Relaxed structures from a DFT study of Cl at the coincidence interface of Cu(111) with two sheets of graphene

They can include metastable forms and reference structures, such as a clean host or a free molecule. Learned potentials proposed many of the starting structures, and made any amorphous part.

A periodic cell (C52ClCu84), relaxed in r2SCAN+rVV10 with the first 38 atoms held:
137
Lattice="7.5521 4.3602 0 -7.5521 4.3602 0 0 0 22.0995" pbc="T T T"
C -0.976 0.972 15.995
C 1.734 1.643 15.992
C 3.09 1.979 15.993
C -0.589 2.314 15.988
C 0.766 2.649 15.987
C -2.912 2.985 15.992
C -1.557 3.321 15.987
C 3.477 3.32 15.992
C -5.236 3.655 15.992
C 4.833 3.656 15.995
C -3.881 3.991 15.993
C 1.154 3.991 15.98
C 2.509 4.326 15.987
C -6.204 4.662 15.993
C -1.17 4.662 15.98
C 0.186 4.997 15.978
C 5.22 4.997 15.995
C -3.493 5.333 15.992
C -2.138 5.668 15.987
C 2.897 5.668 15.988
C 4.252 6.003 15.995
C 0.573 6.339 15.98
C 1.929 6.674 15.987
C -1.75 7.01 15.988
C -0.395 7.345 15.987
C -0.008 8.686 15.992
Cu -1.072 1.363 19.25
Cu 5.219 3.543 19.25
Cu 3.962 5.725 19.25
Cu 1.446 1.365 19.251
Cu -4.851 3.544 19.251
Cu -2.331 3.541 19.253
Cu 0.188 3.544 19.256
Cu 2.705 3.545 19.253
Cu -3.59 5.722 19.251
Cu -1.074 5.722 19.256
Cu 1.443 5.726 19.256
Cu 0.183 7.905 19.253
Cu -2.332 2.095 1.173
Cu 0.187 2.095 1.173
Cu 2.703 2.099 1.179
Cu -6.111 4.276 1.18
Cu -3.594 4.278 1.181
Cu -1.073 4.277 1.173
Cu 1.45 4.279 1.18
Cu 3.967 4.276 1.179
Cu 6.48 4.272 1.181
Cu -2.334 6.453 1.18
Cu 0.188 6.455 1.18
Cu 2.705 6.46 1.179
Cu -1.076 1.367 3.193
Cu 1.438 1.372 3.201
Cu 5.218 3.542 3.212
Cu -4.859 3.554 3.212
Cu -2.338 3.552 3.192
Cu 0.188 3.553 3.192
Cu 2.708 3.555 3.212
Cu -3.601 5.737 3.212
Cu -1.076 5.728 3.203
Cu 1.45 5.735 3.212
Cu 3.962 5.731 3.203
Cu 0.185 7.901 3.213
Cu 0.174 0.638 5.22
Cu -3.599 2.832 5.218
Cu -1.078 2.825 5.2
Cu 1.441 2.832 5.22
Cu -4.875 5.017 5.242
Cu -2.346 5.003 5.217
Cu 0.189 5.004 5.219
Cu 2.716 5.015 5.247
Cu 5.221 4.996 5.219
Cu -1.078 7.164 5.247
Cu 3.956 2.824 5.266
Cu 1.439 7.185 5.266
Cu -2.332 2.101 7.218
Cu 0.178 2.103 7.224
Cu 6.475 4.234 7.24
Cu -3.641 4.308 7.229
Cu -1.075 4.278 7.218
Cu 1.484 4.307 7.238
Cu 2.677 2.127 7.282
Cu -6.146 4.289 7.282
Cu 3.992 4.288 7.281
Cu -2.346 6.428 7.282
Cu 0.193 6.431 7.282
Cu 2.723 6.487 7.282
Cu -1.08 1.195 9.176
Cu -2.502 3.649 9.151
Cu 0.343 3.647 9.171
Cu 1.455 1.369 9.285
Cu 5.207 3.503 9.319
Cu -4.906 3.575 9.322
Cu 2.75 3.573 9.321
Cu 3.941 5.726 9.285
Cu -3.635 5.771 9.321
Cu -1.075 5.753 9.283
Cu 1.48 5.77 9.322
Cu 0.191 7.866 9.321
Cl -1.096 2.851 10.598
C 1.752 1.642 12.834
C -4.246 2.647 12.827
C 2.14 2.984 12.824
C 3.496 3.319 12.76
C -5.215 3.653 12.771
C 6.208 3.99 12.828
C 3.886 4.661 12.807
C -4.831 4.995 12.775
C -3.472 5.328 12.794
C 1.559 5.33 12.801
C 2.916 5.665 12.799
C -0.764 5.998 12.82
C 0.591 6.337 12.782
C -3.087 6.671 12.76
C -1.732 7.007 12.775
C 0.979 7.68 12.759
C 0.011 8.687 12.837
C 0.398 1.306 12.946
C 1.17 3.989 12.898
C -2.507 4.324 12.93
C 5.24 4.997 12.902
C -2.895 2.98 12.974
C -1.149 4.661 12.966
C -1.928 1.971 13.065
C -0.565 2.307 13.116
C -0.177 3.656 13.059
Cu 0.182 0.638 21.255
Cu -3.593 2.82 21.255
Cu -1.075 2.818 21.256
Cu 1.443 2.82 21.257
Cu 3.96 2.818 21.256
Cu -4.854 4.999 21.257
Cu -2.337 4.997 21.256
Cu 0.185 4.997 21.259
Cu 2.703 5 21.258
Cu 5.22 4.998 21.254
Cu -1.076 7.177 21.258
Cu 1.442 7.179 21.258

A periodic cell (C52ClCu83), relaxed in r2SCAN+rVV10 with the first 38 atoms held:
136
Lattice="7.5521 4.3602 0 -7.5521 4.3602 0 0 0 22.0995" pbc="T T T"
C -0.976 0.972 15.995
C 1.734 1.643 15.992
C 3.09 1.979 15.993
C -0.589 2.314 15.988
C 0.766 2.649 15.987
C -2.912 2.985 15.992
C -1.557 3.321 15.987
C 3.477 3.32 15.992
C -5.236 3.655 15.992
C 4.833 3.656 15.995
C -3.881 3.991 15.993
C 1.154 3.991 15.98
C 2.509 4.326 15.987
C -6.204 4.662 15.993
C -1.17 4.662 15.98
C 0.186 4.997 15.978
C 5.22 4.997 15.995
C -3.493 5.333 15.992
C -2.138 5.668 15.987
C 2.897 5.668 15.988
C 4.252 6.003 15.995
C 0.573 6.339 15.98
C 1.929 6.674 15.987
C -1.75 7.01 15.988
C -0.395 7.345 15.987
C -0.008 8.686 15.992
Cu -1.072 1.363 19.25
Cu 5.219 3.543 19.25
Cu 3.962 5.725 19.25
Cu 1.446 1.365 19.251
Cu -4.851 3.544 19.251
Cu -2.331 3.541 19.253
Cu 0.188 3.544 19.256
Cu 2.705 3.545 19.253
Cu -3.59 5.722 19.251
Cu -1.074 5.722 19.256
Cu 1.443 5.726 19.256
Cu 0.183 7.905 19.253
Cu -2.326 2.094 1.224
Cu 0.19 2.093 1.232
Cu 2.707 2.085 1.231
Cu -6.107 4.274 1.226
Cu -3.585 4.274 1.225
Cu -1.064 4.276 1.233
Cu 1.449 4.27 1.226
Cu 3.965 4.27 1.226
Cu 6.476 4.277 1.23
Cu -2.328 6.453 1.232
Cu 0.186 6.455 1.227
Cu 2.706 6.453 1.218
Cu -1.064 1.371 3.289
Cu 1.449 1.365 3.29
Cu 0.195 3.545 3.29
Cu 2.71 3.529 3.267
Cu 5.223 3.547 3.289
Cu -4.842 3.553 3.265
Cu -2.31 3.557 3.268
Cu -3.58 5.728 3.29
Cu -1.068 5.732 3.291
Cu 1.445 5.725 3.265
Cu 3.973 5.726 3.265
Cu 0.175 7.918 3.267
Cu -3.532 2.851 5.263
Cu 2.708 4.94 5.257
Cu -4.843 5.015 5.342
Cu 0.178 4.993 5.342
Cu 5.239 4.994 5.34
Cu 1.397 7.211 5.258
Cu 0.194 0.645 5.353
Cu -1.065 2.817 5.353
Cu 1.446 2.82 5.352
Cu 3.972 2.821 5.352
Cu -2.328 5.004 5.354
Cu -1.071 7.177 5.352
Cl 2.699 6.448 7.19
Cu -2.273 2.094 7.428
Cu 0.194 2.095 7.409
Cu 2.712 2.098 7.414
Cu 1.42 4.231 7.432
Cu 3.999 4.23 7.427
Cu -6.124 4.324 7.43
Cu -3.56 4.321 7.431
Cu -1.07 4.273 7.414
Cu 6.489 4.275 7.411
Cu -2.325 6.455 7.409
Cu 0.138 6.451 7.432
Cu -1.065 1.367 9.453
Cu 1.448 1.374 9.458
Cu -2.341 3.541 9.47
Cu 0.186 3.545 9.459
Cu 5.231 3.544 9.453
Cu 2.71 3.557 9.473
Cu -3.585 5.73 9.459
Cu -1.072 5.727 9.46
Cu 0.201 7.904 9.473
Cu -4.847 3.568 9.568
Cu 1.429 5.715 9.569
Cu 3.984 5.715 9.559
C 0.308 1.313 12.707
C 1.663 1.649 12.7
C -2.016 1.984 12.723
C -0.66 2.319 12.71
C -4.34 2.655 12.731
C -2.984 2.991 12.725
C 2.05 2.99 12.701
C 3.406 3.326 12.708
C -5.308 3.661 12.718
C -0.273 3.661 12.703
C 1.082 3.997 12.705
C 6.117 3.996 12.714
C -2.597 4.332 12.708
C 7.472 4.332 12.711
C -1.241 4.667 12.702
C 3.793 4.668 12.725
C -4.921 5.003 12.706
C 5.149 5.003 12.724
C -3.565 5.339 12.702
C 1.47 5.339 12.716
C 2.825 5.674 12.731
C -0.854 6.009 12.703
C 0.501 6.344 12.713
C -3.178 6.68 12.703
C -1.823 7.015 12.707
C 0.888 7.686 12.715
Cu 0.182 0.638 21.283
Cu -3.591 2.817 21.28
Cu -1.071 2.818 21.284
Cu 1.445 2.813 21.284
Cu 3.961 2.813 21.283
Cu -4.851 4.995 21.282
Cu -2.331 4.997 21.285
Cu 0.186 4.997 21.286
Cu 2.702 4.995 21.281
Cu 5.217 4.997 21.28
Cu -1.077 7.179 21.284
Cu 1.441 7.178 21.282

A periodic cell (C52ClCu83), relaxed in r2SCAN+rVV10 with the first 38 atoms held:
136
Lattice="7.5521 4.3602 0 -7.5521 4.3602 0 0 0 22.0995" pbc="T T T"
C -0.976 0.972 15.995
C 1.734 1.643 15.992
C 3.09 1.979 15.993
C -0.589 2.314 15.988
C 0.766 2.649 15.987
C -2.912 2.985 15.992
C -1.557 3.321 15.987
C 3.477 3.32 15.992
C -5.236 3.655 15.992
C 4.833 3.656 15.995
C -3.881 3.991 15.993
C 1.154 3.991 15.98
C 2.509 4.326 15.987
C -6.204 4.662 15.993
C -1.17 4.662 15.98
C 0.186 4.997 15.978
C 5.22 4.997 15.995
C -3.493 5.333 15.992
C -2.138 5.668 15.987
C 2.897 5.668 15.988
C 4.252 6.003 15.995
C 0.573 6.339 15.98
C 1.929 6.674 15.987
C -1.75 7.01 15.988
C -0.395 7.345 15.987
C -0.008 8.686 15.992
Cu -1.072 1.363 19.25
Cu 5.219 3.543 19.25
Cu 3.962 5.725 19.25
Cu 1.446 1.365 19.251
Cu -4.851 3.544 19.251
Cu -2.331 3.541 19.253
Cu 0.188 3.544 19.256
Cu 2.705 3.545 19.253
Cu -3.59 5.722 19.251
Cu -1.074 5.722 19.256
Cu 1.443 5.726 19.256
Cu 0.183 7.905 19.253
Cu -2.33 2.088 1.211
Cu 0.186 2.087 1.214
Cu 2.704 2.09 1.214
Cu -6.105 4.271 1.215
Cu -3.589 4.267 1.214
Cu -1.072 4.268 1.213
Cu 1.445 4.271 1.213
Cu 3.963 4.27 1.211
Cu 6.479 4.271 1.212
Cu -2.33 6.45 1.21
Cu 0.186 6.449 1.214
Cu 2.701 6.45 1.214
Cu -1.075 1.362 3.261
Cu 1.445 1.362 3.262
Cu -4.848 3.541 3.262
Cu -2.331 3.539 3.255
Cu 0.187 3.537 3.254
Cu 2.702 3.542 3.255
Cu 5.218 3.54 3.254
Cu -3.589 5.722 3.252
Cu -1.076 5.72 3.255
Cu 1.443 5.72 3.261
Cu 3.959 5.724 3.252
Cu 0.184 7.902 3.253
Cu 0.187 0.634 5.297
Cu -3.586 2.809 5.309
Cu -1.072 2.814 5.31
Cu 1.443 2.82 5.31
Cu 3.953 2.81 5.3
Cu -4.845 4.997 5.297
Cu -2.339 4.987 5.301
Cu 0.178 4.985 5.291
Cu 2.702 4.995 5.307
Cu 5.209 4.993 5.289
Cu -1.08 7.17 5.291
Cu 1.443 7.176 5.296
Cu -2.329 2.071 7.345
Cu 0.188 2.069 7.346
Cu 2.7 2.083 7.343
Cu -6.111 4.265 7.338
Cu -3.594 4.265 7.341
Cu -1.078 4.27 7.349
Cu 1.431 4.275 7.343
Cu 3.959 4.262 7.344
Cu 6.481 4.264 7.304
Cu -2.331 6.446 7.331
Cu 0.186 6.451 7.309
Cu 2.688 6.458 7.342
Cu -1.088 1.382 9.36
Cu 1.472 1.385 9.358
Cu -4.814 3.546 9.353
Cu -2.331 3.532 9.393
Cu 0.187 3.522 9.379
Cu 2.695 3.54 9.392
Cu 5.147 3.552 9.36
Cu -3.6 5.71 9.371
Cu -1.09 5.661 9.367
Cu 1.459 5.69 9.354
Cu 3.945 5.731 9.371
Cl -0.183 7.735 10.094
C 1.68 1.641 12.743
C -1.998 1.977 12.748
C -0.643 2.312 12.748
C -4.322 2.648 12.741
C -2.967 2.983 12.718
C 2.068 2.983 12.711
C 3.423 3.319 12.725
C -0.256 3.654 12.723
C 1.099 3.99 12.722
C -2.579 4.325 12.716
C -1.223 4.662 12.735
C 3.811 4.66 12.738
C -4.903 4.996 12.741
C -3.548 5.331 12.719
C 2.843 5.667 12.739
C -3.159 6.673 12.743
C 0.325 1.305 12.796
C -5.292 3.654 12.782
C 5.167 4.995 12.781
C 1.487 5.332 12.753
C -0.836 6.002 12.803
C 0.52 6.338 12.829
C -1.805 7.009 12.816
C 6.134 3.99 12.856
C 7.491 4.326 12.882
C 0.908 7.679 12.868
Cu 0.185 0.635 21.274
Cu -3.593 2.814 21.275
Cu -1.075 2.814 21.274
Cu 1.443 2.816 21.277
Cu 3.96 2.814 21.274
Cu -4.851 4.995 21.274
Cu -2.335 4.994 21.276
Cu 0.183 4.995 21.276
Cu 2.701 4.996 21.274
Cu 5.218 4.995 21.271
Cu -1.076 7.176 21.274
Cu 1.441 7.177 21.276

A periodic cell (C52ClCu83), relaxed in r2SCAN+rVV10 with the first 38 atoms held:
136
Lattice="7.5521 4.3602 0 -7.5521 4.3602 0 0 0 22.0995" pbc="T T T"
C -0.976 0.972 15.995
C 1.734 1.643 15.992
C 3.09 1.979 15.993
C -0.589 2.314 15.988
C 0.766 2.649 15.987
C -2.912 2.985 15.992
C -1.557 3.321 15.987
C 3.477 3.32 15.992
C -5.236 3.655 15.992
C 4.833 3.656 15.995
C -3.881 3.991 15.993
C 1.154 3.991 15.98
C 2.509 4.326 15.987
C -6.204 4.662 15.993
C -1.17 4.662 15.98
C 0.186 4.997 15.978
C 5.22 4.997 15.995
C -3.493 5.333 15.992
C -2.138 5.668 15.987
C 2.897 5.668 15.988
C 4.252 6.003 15.995
C 0.573 6.339 15.98
C 1.929 6.674 15.987
C -1.75 7.01 15.988
C -0.395 7.345 15.987
C -0.008 8.686 15.992
Cu -1.072 1.363 19.25
Cu 5.219 3.543 19.25
Cu 3.962 5.725 19.25
Cu 1.446 1.365 19.251
Cu -4.851 3.544 19.251
Cu -2.331 3.541 19.253
Cu 0.188 3.544 19.256
Cu 2.705 3.545 19.253
Cu -3.59 5.722 19.251
Cu -1.074 5.722 19.256
Cu 1.443 5.726 19.256
Cu 0.183 7.905 19.253
Cu -2.324 2.093 1.214
Cu 0.191 2.091 1.214
Cu 2.708 2.092 1.21
Cu -6.103 4.273 1.214
Cu -3.585 4.272 1.214
Cu -1.069 4.272 1.217
Cu 1.452 4.274 1.214
Cu 3.969 4.272 1.211
Cu 6.486 4.273 1.212
Cu -2.325 6.452 1.215
Cu 0.19 6.45 1.215
Cu 2.708 6.452 1.212
Cu -1.067 1.365 3.261
Cu 1.453 1.364 3.256
Cu -4.843 3.542 3.256
Cu -2.328 3.544 3.264
Cu 0.192 3.545 3.254
Cu 2.712 3.546 3.255
Cu 5.228 3.548 3.254
Cu -3.587 5.727 3.252
Cu -1.068 5.727 3.264
Cu 1.451 5.726 3.261
Cu 3.97 5.726 3.254
Cu 0.191 7.902 3.253
Cu 0.198 0.63 5.29
Cu -3.59 2.814 5.313
Cu -1.068 2.82 5.298
Cu 1.456 2.815 5.291
Cu 3.976 2.816 5.3
Cu -4.838 4.995 5.301
Cu -2.332 5.002 5.297
Cu 0.189 5 5.298
Cu 2.718 5.001 5.293
Cu 5.225 4.999 5.308
Cu -1.066 7.183 5.309
Cu 1.45 7.182 5.311
Cu -2.311 2.104 7.342
Cu 0.191 2.096 7.312
Cu 2.708 2.095 7.332
Cu -3.581 4.273 7.342
Cu -1.063 4.269 7.339
Cu 1.45 4.269 7.303
Cu 3.971 4.272 7.344
Cu 6.5 4.28 7.339
Cu 0.192 6.437 7.347
Cu -2.32 6.45 7.344
Cu -6.097 4.281 7.35
Cu 2.705 6.441 7.353
Cu -1.086 1.337 9.348
Cu 1.458 1.328 9.366
Cu -4.853 3.541 9.399
Cu -2.368 3.549 9.354
Cu 5.239 3.549 9.389
Cu 2.796 3.554 9.367
Cu -3.577 5.715 9.373
Cu 1.467 5.747 9.373
Cu 3.984 5.74 9.374
Cu -1.095 5.753 9.358
Cu 0.193 7.898 9.376
Cl 0.574 3.497 10.084
C -4.261 2.679 12.713
C -2.905 3.014 12.737
C -5.229 3.686 12.705
C 6.196 4.02 12.718
C -2.517 4.355 12.741
C 3.872 4.692 12.746
C -4.842 5.028 12.719
C 5.228 5.027 12.731
C -3.486 5.363 12.718
C -0.776 6.032 12.75
C -3.1 6.704 12.724
C -1.744 7.039 12.714
C 0.967 7.71 12.711
C -0.001 8.717 12.723
C 0.386 1.338 12.782
C 1.742 1.674 12.782
C -1.936 2.009 12.762
C -0.582 2.344 12.831
C 2.13 3.016 12.833
C 3.483 3.35 12.762
C -1.162 4.69 12.801
C 1.548 5.361 12.804
C 2.903 5.698 12.75
C 0.58 6.368 12.75
C -0.196 3.686 12.885
C 1.162 4.022 12.888
Cu 0.187 0.638 21.273
Cu -3.591 2.816 21.274
Cu -1.072 2.817 21.275
Cu 1.445 2.817 21.276
Cu 3.964 2.815 21.274
Cu -4.848 4.995 21.274
Cu -2.332 4.996 21.275
Cu 0.185 4.996 21.278
Cu 2.704 4.996 21.274
Cu 5.221 4.998 21.273
Cu -1.073 7.178 21.276
Cu 1.443 7.178 21.276

A slab (C52ClCu84), relaxed in r2SCAN+rVV10 with the first 38 atoms held:
137
Lattice="7.5521 4.3602 0 -7.5521 4.3602 0 0 0 31.86" pbc="T T F"
C -0.976 0.972 9.832
C 1.734 1.643 9.83
C 3.09 1.979 9.83
C -0.589 2.314 9.825
C 0.766 2.649 9.824
C -2.912 2.985 9.829
C -1.557 3.321 9.824
C 3.477 3.32 9.829
C -5.236 3.655 9.83
C 4.833 3.656 9.832
C -3.881 3.991 9.83
C 1.154 3.991 9.818
C 2.509 4.326 9.824
C -6.204 4.662 9.83
C -1.17 4.662 9.818
C 0.186 4.997 9.815
C 5.22 4.997 9.832
C -3.493 5.333 9.83
C -2.138 5.668 9.824
C 2.897 5.668 9.825
C 4.252 6.003 9.832
C 0.573 6.339 9.818
C 1.929 6.674 9.824
C -1.75 7.01 9.825
C -0.395 7.345 9.824
C -0.008 8.686 9.829
Cu -1.072 1.363 13.087
Cu 1.446 1.365 13.088
Cu -4.851 3.544 13.088
Cu -2.331 3.541 13.09
Cu 0.188 3.544 13.093
Cu 2.705 3.545 13.09
Cu 5.219 3.543 13.087
Cu -3.59 5.722 13.088
Cu -1.074 5.722 13.093
Cu 1.443 5.726 13.093
Cu 3.962 5.725 13.087
Cu 0.183 7.905 13.09
C -0.062 0.062 6.467
C 0.325 1.403 6.466
C 1.681 1.739 6.466
C -1.998 2.074 6.467
C -0.643 2.409 6.466
C -4.322 2.745 6.466
C -2.967 3.08 6.467
C 2.068 3.08 6.466
C 3.424 3.416 6.466
C -5.29 3.751 6.466
C -0.256 3.751 6.465
C 1.1 4.087 6.465
C 6.135 4.086 6.467
C -2.579 4.422 6.466
C -1.224 4.757 6.465
C 3.811 4.757 6.467
C -4.903 5.093 6.467
C 5.167 5.093 6.467
C -3.548 5.428 6.466
C 1.487 5.428 6.465
C 2.843 5.763 6.466
C -0.837 6.099 6.465
C 0.519 6.434 6.465
C -3.16 6.77 6.466
C -1.805 7.105 6.466
C 0.906 7.776 6.466
Cu 0.185 0.637 15.125
Cu -3.592 2.817 15.124
Cu -1.074 2.815 15.127
Cu 1.445 2.816 15.126
Cu 3.962 2.817 15.125
Cu -4.849 4.997 15.126
Cu -2.332 4.996 15.126
Cu 0.184 4.997 15.128
Cu 2.702 4.997 15.127
Cu 5.219 4.996 15.123
Cu -1.074 7.177 15.13
Cu 1.442 7.178 15.127
Cu -2.33 2.092 17.175
Cu 0.191 2.093 17.176
Cu 2.708 2.095 17.176
Cu -6.104 4.274 17.176
Cu -3.585 4.272 17.176
Cu -1.069 4.272 17.179
Cu 1.447 4.272 17.177
Cu 3.966 4.273 17.177
Cu 6.483 4.276 17.177
Cu -2.33 6.452 17.178
Cu 0.191 6.452 17.178
Cu 2.707 6.454 17.176
Cu -1.07 1.37 19.235
Cu 1.448 1.366 19.234
Cu -4.846 3.547 19.234
Cu -2.329 3.546 19.234
Cu 0.189 3.545 19.234
Cu 2.706 3.546 19.234
Cu 5.224 3.545 19.23
Cu -3.591 5.724 19.236
Cu -1.07 5.727 19.231
Cu 1.45 5.724 19.235
Cu 3.965 5.727 19.233
Cu 0.189 7.906 19.23
Cu 0.184 0.636 21.288
Cu -3.588 2.818 21.289
Cu -1.07 2.829 21.298
Cu 1.447 2.82 21.289
Cu 3.968 2.817 21.287
Cu -4.856 4.994 21.3
Cu -2.329 5.003 21.287
Cu 0.187 5.004 21.288
Cu 2.714 4.994 21.298
Cu 5.226 4.996 21.287
Cu -1.07 7.179 21.29
Cu 1.442 7.177 21.288
Cu -2.326 2.091 23.327
Cu 0.193 2.091 23.327
Cu 2.712 2.097 23.327
Cu -3.58 4.276 23.327
Cu 1.447 4.276 23.327
Cu 2.707 6.457 23.327
Cu -6.119 4.264 23.363
Cu -1.067 4.295 23.363
Cu 3.986 4.264 23.362
Cu 6.485 4.265 23.359
Cu -2.318 6.459 23.358
Cu 0.184 6.459 23.359
Cu -1.067 1.404 25.35
Cu 1.454 1.381 25.37
Cu -4.829 3.544 25.37
Cu -2.336 3.538 25.369
Cu 0.202 3.538 25.369
Cu 2.696 3.543 25.369
Cu 5.181 3.573 25.429
Cu -3.616 5.71 25.352
Cu -1.067 5.676 25.429
Cu 1.482 5.71 25.35
Cu 3.964 5.742 25.369
Cu 0.239 7.935 25.431
Cl -1.065 7.183 27.242

A slab (C52ClCu84), relaxed in r2SCAN+rVV10 with the first 38 atoms held:
137
Lattice="7.5521 4.3602 0 -7.5521 4.3602 0 0 0 31.86" pbc="T T F"
C -0.976 0.972 9.832
C 1.734 1.643 9.83
C 3.09 1.979 9.83
C -0.589 2.314 9.825
C 0.766 2.649 9.824
C -2.912 2.985 9.829
C -1.557 3.321 9.824
C 3.477 3.32 9.829
C -5.236 3.655 9.83
C 4.833 3.656 9.832
C -3.881 3.991 9.83
C 1.154 3.991 9.818
C 2.509 4.326 9.824
C -6.204 4.662 9.83
C -1.17 4.662 9.818
C 0.186 4.997 9.815
C 5.22 4.997 9.832
C -3.493 5.333 9.83
C -2.138 5.668 9.824
C 2.897 5.668 9.825
C 4.252 6.003 9.832
C 0.573 6.339 9.818
C 1.929 6.674 9.824
C -1.75 7.01 9.825
C -0.395 7.345 9.824
C -0.008 8.686 9.829
Cu -1.072 1.363 13.087
Cu 1.446 1.365 13.088
Cu -4.851 3.544 13.088
Cu -2.331 3.541 13.09
Cu 0.188 3.544 13.093
Cu 2.705 3.545 13.09
Cu 5.219 3.543 13.087
Cu -3.59 5.722 13.088
Cu -1.074 5.722 13.093
Cu 1.443 5.726 13.093
Cu 3.962 5.725 13.087
Cu 0.183 7.905 13.09
C 0.376 1.249 6.467
C 1.732 1.585 6.467
C -1.948 1.92 6.468
C -0.592 2.256 6.467
C -4.271 2.591 6.467
C -2.916 2.926 6.467
C 2.119 2.926 6.467
C 3.474 3.262 6.467
C -5.24 3.597 6.467
C -0.205 3.597 6.465
C 1.151 3.933 6.465
C 6.185 3.933 6.467
C -2.529 4.268 6.467
C -1.173 4.603 6.465
C 3.862 4.603 6.467
C -4.852 4.939 6.468
C 5.217 4.939 6.468
C -3.497 5.274 6.467
C 1.538 5.274 6.465
C 2.893 5.61 6.467
C -0.786 5.945 6.465
C 0.57 6.28 6.465
C -3.109 6.616 6.467
C -1.754 6.951 6.467
C 0.957 7.622 6.466
C -0.011 8.628 6.467
Cu 0.185 0.638 15.125
Cu -3.592 2.816 15.125
Cu -1.074 2.817 15.126
Cu 1.445 2.817 15.126
Cu 3.962 2.815 15.126
Cu -4.85 4.997 15.125
Cu -2.334 4.996 15.126
Cu 0.185 4.997 15.128
Cu 2.702 4.998 15.127
Cu 5.221 4.997 15.125
Cu -1.075 7.177 15.126
Cu 1.442 7.178 15.126
Cu -2.328 2.094 17.176
Cu 0.19 2.094 17.176
Cu 2.707 2.093 17.177
Cu -6.103 4.273 17.175
Cu -3.587 4.273 17.177
Cu -1.069 4.274 17.176
Cu 1.448 4.273 17.178
Cu 3.966 4.273 17.175
Cu 6.484 4.273 17.176
Cu -2.327 6.453 17.177
Cu 0.19 6.454 17.178
Cu 2.707 6.454 17.177
Cu -1.07 1.366 19.232
Cu 1.446 1.366 19.234
Cu -4.845 3.549 19.234
Cu -2.328 3.548 19.234
Cu 0.188 3.545 19.235
Cu 2.706 3.546 19.233
Cu 5.224 3.546 19.233
Cu -3.587 5.727 19.232
Cu -1.067 5.725 19.234
Cu 1.449 5.726 19.232
Cu 3.965 5.726 19.233
Cu 0.191 7.906 19.234
Cu 0.181 0.635 21.291
Cu -3.587 2.82 21.288
Cu -1.078 2.815 21.291
Cu 1.446 2.818 21.289
Cu 3.964 2.823 21.293
Cu -4.846 5.007 21.29
Cu -2.329 5.008 21.29
Cu 0.195 4.996 21.29
Cu 2.709 4.997 21.293
Cu 5.22 4.997 21.294
Cu -1.069 7.179 21.289
Cu 1.454 7.176 21.29
Cu 0.188 2.092 23.325
Cu -6.1 4.275 23.321
Cu -3.583 4.28 23.325
Cu -1.066 4.276 23.321
Cu 0.197 6.453 23.325
Cu -2.337 2.087 23.356
Cu 2.71 2.109 23.356
Cu 1.464 4.268 23.356
Cu 3.968 4.275 23.37
Cu 6.473 4.269 23.356
Cu 2.722 6.447 23.356
Cu -2.326 6.47 23.356
Cu -1.039 1.384 25.359
Cu 1.443 1.357 25.365
Cu 0.179 3.546 25.365
Cu 2.672 3.526 25.433
Cu 5.265 3.528 25.431
Cu -4.848 3.561 25.364
Cu -2.319 3.561 25.365
Cu -3.584 5.697 25.357
Cu -1.058 5.717 25.364
Cu 1.424 5.744 25.357
Cu 3.97 5.771 25.431
Cu 0.206 7.907 25.365
Cl 3.968 4.275 27.259
